Relaxed structures from a DFT study of the reaction InCH3(g) + NH2* → NH(InH(CH3))* (insertion in a surface bond) at a surface Ga atom on otherwise H-covered GaN(0001)

They can include metastable forms and reference structures, such as a clean host or a free molecule. Learned potentials proposed many of the starting structures, and made any amorphous part.

A slab (B3CF9Ga48H22InN49), relaxed in r2SCAN+rVV10 with the first 45 atoms held:
133
Lattice="11.0051 0 0 -5.5026 9.5307 0 0 0 27.5" pbc="T T F"
F 3.091 1.156 6
F 8.459 2.099 6
F -0.544 3.099 6
F -2.412 4.332 6
F 2.956 5.276 6
F 4.958 6.276 6
F 3.091 7.509 6
F -2.546 8.453 6
F -0.544 9.453 6
B 3.668 0 6.457
B -1.834 3.177 6.457
B 3.668 6.354 6.457
H 9.171 0 6.987
H 0.917 1.588 6.987
H 6.42 1.588 6.987
H 3.668 3.177 6.987
H 0.917 4.765 6.987
H 6.42 4.765 6.987
H -1.834 6.354 6.987
H -4.585 7.942 6.987
H 0.917 7.942 6.987
N 3.668 0 7.997
N 9.171 0 7.997
N 0.917 1.588 7.997
N 6.42 1.588 7.997
N -1.834 3.177 7.997
N 3.668 3.177 7.997
N 0.917 4.765 7.997
N 6.42 4.765 7.997
N -1.834 6.354 7.997
N 3.668 6.354 7.997
N -4.585 7.942 7.997
N 0.917 7.942 7.997
Ga 1.834 0 8.635
Ga 7.337 0 8.635
Ga -0.917 1.588 8.635
Ga 4.586 1.588 8.635
Ga 1.834 3.177 8.635
Ga 7.337 3.177 8.635
Ga -0.917 4.765 8.635
Ga 4.585 4.765 8.635
Ga -3.668 6.354 8.635
Ga 1.834 6.354 8.635
Ga -0.917 7.942 8.635
Ga 4.585 7.942 8.635
N -0.914 1.585 10.583
N 4.588 1.594 10.576
N 1.832 3.175 10.566
N 7.334 3.178 10.581
N -0.917 4.77 10.583
N 4.589 4.764 10.582
N -3.668 6.355 10.568
N 1.83 6.354 10.582
N -0.914 7.935 10.573
N 4.589 7.946 10.582
N -3.676 9.529 10.573
N 1.834 9.529 10.566
Ga 9.169 0 11.223
Ga 0.921 1.583 11.23
Ga 6.42 1.587 11.222
Ga -1.833 3.177 11.226
Ga 3.667 3.176 11.221
Ga 0.917 4.764 11.222
Ga 6.423 4.768 11.225
Ga -1.835 6.359 11.232
Ga 3.668 6.356 11.223
Ga -4.581 7.944 11.233
Ga 0.911 7.944 11.229
Ga -1.836 9.526 11.212
N -1.837 9.524 13.15
N 9.165 0 13.162
N 0.927 1.583 13.167
N 6.423 1.58 13.156
N -1.833 3.177 13.198
N 3.658 3.177 13.156
N 0.917 4.761 13.162
N 6.426 4.77 13.167
N -1.84 6.363 13.169
N 3.668 6.358 13.193
N -4.574 7.942 13.17
N 0.909 7.95 13.165
Ga -0.895 1.56 13.801
Ga 4.579 1.578 13.79
Ga 1.828 3.173 13.834
Ga 7.306 3.17 13.796
Ga 4.598 4.741 13.787
Ga -0.906 4.799 13.802
Ga 1.799 6.36 13.797
Ga -0.925 7.951 13.842
Ga 4.609 7.972 13.801
Ga -3.654 9.527 13.845
Ga 1.832 9.526 13.839
Ga -3.665 6.358 13.856
N 4.588 1.602 15.696
N -0.903 1.563 15.767
N 1.828 3.174 15.759
N 7.316 3.173 15.779
N -0.902 4.785 15.768
N 4.599 4.756 15.765
N 1.807 6.353 15.763
N 7.336 6.35 15.774
N -0.919 7.936 15.765
N 4.596 7.97 15.765
N -3.666 9.524 15.771
N 1.832 9.528 15.762
Ga -1.824 3.175 16.032
Ga 3.663 6.368 16.024
Ga 6.391 1.559 16.415
Ga 3.658 3.155 16.376
Ga 9.142 0.001 16.514
Ga 0.941 1.575 16.494
Ga 0.928 4.745 16.502
Ga 6.438 4.794 16.507
Ga -1.845 6.376 16.512
Ga -4.562 7.941 16.512
Ga 0.896 7.959 16.499
Ga -1.829 9.526 16.46
H 6.231 1.517 18.02
H 9.154 0.019 18.067
H 0.945 1.608 18.057
H 6.376 4.717 18.064
H 0.95 4.751 18.06
H -1.827 6.334 18.066
H 6.398 7.935 18.066
H 0.925 7.957 18.059
N 3.71 3.012 18.313
H 2.814 3.281 18.714
H 4.408 3.629 18.723
In 4.205 0.804 18.864
C 4.661 0.947 20.959
H 5.246 1.848 21.141
H 5.223 0.076 21.292
H 3.73 1.005 21.524
